Relaxed crystal structures

MgNiInTaO6 (R3), relaxed in r2SCAN:
{"group": "R3", "cell": {"a": 5.211, "c": 14.188}, "sites": [["Ta", "3a", 0, 0, 0.148], ["Mg", "3a", 0, 0, 0.354], ["In", "3a", 0, 0, 0.6412], ["Ni", "3a", 0, 0, 0.8495], ["O", "9b", 0.2969, 0.0115, 0.246], ["O", "9b", 0.6744, 0.9843, 0.751]]}

Ca9In10Si12O48 (F222), relaxed in r2SCAN:
{"group": "F222", "cell": {"a": 12.224, "b": 17.59, "c": 17.267}, "sites": [["Ca", "4b", 0, 0, 0.5], ["In", "4c", 0.25, 0.25, 0.25], ["In", "4d", 0.25, 0.25, 0.75], ["Ca", "16k", 0.1238, 0.9414, 0.8175], ["Ca", "16k", 0.1263, 0.3135, 0.939], ["In", "16k", 0.8765, 0.8779, 0.8822], ["In", "16k", 0.3753, 0.1212, 0.1263], ["Si", "8e", 0.2491, 0, 0], ["Si", "8j", -0.0032, 0.25, 0.25], ["Si", "16k", 0.126, 0.064, 0.6897], ["Si", "16k", 0.1268, 0.808, 0.9333], ["O", "16k", 0.9056, 0.2318, 0.1808], ["O", "16k", 0.5381, 0.9212, 0.8807], ["O", "16k", 0.9273, 0.2224, 0.5671], ["O", "16k", 0.3355, 0.9292, 0.9817], ["O", "16k", 0.7156, 0.1337, 0.1738], ["O", "16k", 0.3194, 0.8127, 0.4795], ["O", "16k", 0.826, 0.517, 0.5751], ["O", "16k", 0.2178, 0.8239, 0.8623], ["O", "16k", 0.8239, 0.5228, 0.1885], ["O", "16k", 0.413, 0.8179, 0.7679], ["O", "16k", 0.0389, 0.6264, 0.5841], ["O", "16k", 0.4296, 0.9324, 0.276]]}

Mg3In2Si3O12 (Pnma), relaxed in r2SCAN:
{"group": "Pnma", "cell": {"a": 10.462, "b": 18.137, "c": 4.848}, "sites": [["Mg", "8d", -0.0051, 0.1649, 0.0043], ["Mg", "4c", 0.2822, 0.75, 0.9892], ["In", "8d", 0.2721, 0.0821, 0.9858], ["Si", "8d", 0.0904, 0.0875, 0.4331], ["Si", "4c", 0.0941, 0.75, 0.422], ["O", "8d", 0.0954, 0.0928, 0.7638], ["O", "4c", 0.097, 0.75, 0.7557], ["O", "8d", 0.4469, 0.0904, 0.1951], ["O", "4c", 0.452, 0.75, 0.223], ["O", "8d", 0.175, 0.0194, 0.3099], ["O", "8d", 0.1577, 0.3411, 0.271], ["O", "8d", 0.165, 0.68, 0.2635]]}

Ni3In2Si3O12 (Pnma), relaxed in r2SCAN:
{"group": "Pnma", "cell": {"a": 10.432, "b": 18.081, "c": 4.811}, "sites": [["Ni", "8d", -0.0022, 0.1677, 0.0063], ["Ni", "4c", 0.2773, 0.75, 0.9877], ["In", "8d", 0.2723, 0.082, 0.9834], ["Si", "8d", 0.0895, 0.0891, 0.4332], ["Si", "4c", 0.0943, 0.75, 0.4199], ["O", "8d", 0.0944, 0.0932, 0.767], ["O", "4c", 0.099, 0.75, 0.7571], ["O", "8d", 0.4461, 0.0915, 0.197], ["O", "4c", 0.4495, 0.75, 0.2178], ["O", "8d", 0.1751, 0.0208, 0.3127], ["O", "8d", 0.1572, 0.3393, 0.2688], ["O", "8d", 0.1648, 0.6797, 0.2597]]}

Ca9In10Ge12O48 (F222), relaxed in r2SCAN:
{"group": "F222", "cell": {"a": 12.485, "b": 17.949, "c": 17.704}, "sites": [["Ca", "4b", 0, 0, 0.5], ["In", "4c", 0.25, 0.25, 0.25], ["In", "4d", 0.25, 0.25, 0.75], ["Ca", "16k", 0.1241, 0.9409, 0.8167], ["Ca", "16k", 0.1267, 0.3141, 0.9394], ["In", "16k", 0.8762, 0.877, 0.8805], ["In", "16k", 0.3755, 0.1218, 0.1259], ["Ge", "8e", 0.2475, 0, 0], ["Ge", "8j", -0.0027, 0.25, 0.25], ["Ge", "16k", 0.1266, 0.0637, 0.6894], ["Ge", "16k", 0.1267, 0.808, 0.9336], ["O", "16k", 0.8995, 0.2315, 0.1791], ["O", "16k", 0.5353, 0.9197, 0.8847], ["O", "16k", 0.9312, 0.2183, 0.5657], ["O", "16k", 0.3401, 0.9264, 0.981], ["O", "16k", 0.7189, 0.1378, 0.1726], ["O", "16k", 0.3185, 0.8117, 0.4744], ["O", "16k", 0.8287, 0.5181, 0.5799], ["O", "16k", 0.2215, 0.8252, 0.8594], ["O", "16k", 0.8225, 0.5281, 0.19], ["O", "16k", 0.4055, 0.8197, 0.7684], ["O", "16k", 0.036, 0.6222, 0.5865], ["O", "16k", 0.4323, 0.9335, 0.2796]]}

Mg3In2Si3O12 (Pnma), relaxed in PBEsol:
{"group": "Pnma", "cell": {"a": 10.485, "b": 18.142, "c": 4.861}, "sites": [["Mg", "8d", -0.0051, 0.1649, 0.0044], ["Mg", "4c", 0.282, 0.75, 0.9905], ["In", "8d", 0.2721, 0.0822, 0.9872], ["Si", "8d", 0.0908, 0.0876, 0.4349], ["Si", "4c", 0.0939, 0.75, 0.4236], ["O", "8d", 0.0957, 0.0926, 0.7664], ["O", "4c", 0.097, 0.75, 0.7582], ["O", "8d", 0.447, 0.0906, 0.1941], ["O", "4c", 0.4516, 0.75, 0.2226], ["O", "8d", 0.1757, 0.0193, 0.3104], ["O", "8d", 0.1581, 0.3409, 0.2709], ["O", "8d", 0.1652, 0.6799, 0.2633]]}

Mg3In2Si3O12 (P21/c), relaxed in r2SCAN:
{"group": "P2_1/c", "cell": {"a": 18.166, "b": 4.843, "c": 10.451, "beta": 89.4}, "sites": [["Mg", "2a", 0, 0, 0], ["Mg", "2b", 0.5, 0, 0], ["Mg", "4e", 0.3332, -0.0019, 0.0046], ["Mg", "4e", 0.4194, 0.9918, 0.279], ["In", "4e", 0.0873, 0.9807, 0.2759], ["In", "4e", 0.7492, 0.9842, 0.2721], ["Si", "4e", 0.0822, 0.4292, 0.0913], ["Si", "4e", 0.7431, 0.4316, 0.0903], ["Si", "4e", 0.4194, 0.4249, 0.0931], ["O", "4e", 0.0753, 0.7593, 0.0991], ["O", "4e", 0.0794, 0.1991, 0.4485], ["O", "4e", 0.1495, 0.3063, 0.1764], ["O", "4e", 0.0109, 0.2604, 0.16], ["O", "4e", 0.7382, 0.7626, 0.0953], ["O", "4e", 0.7409, 0.1963, 0.4466], ["O", "4e", 0.811, 0.308, 0.1738], ["O", "4e", 0.6717, 0.2702, 0.1586], ["O", "4e", 0.4184, 0.7596, 0.0937], ["O", "4e", 0.4191, 0.2205, 0.45], ["O", "4e", 0.3489, 0.2656, 0.1637], ["O", "4e", 0.4897, 0.2749, 0.162]]}
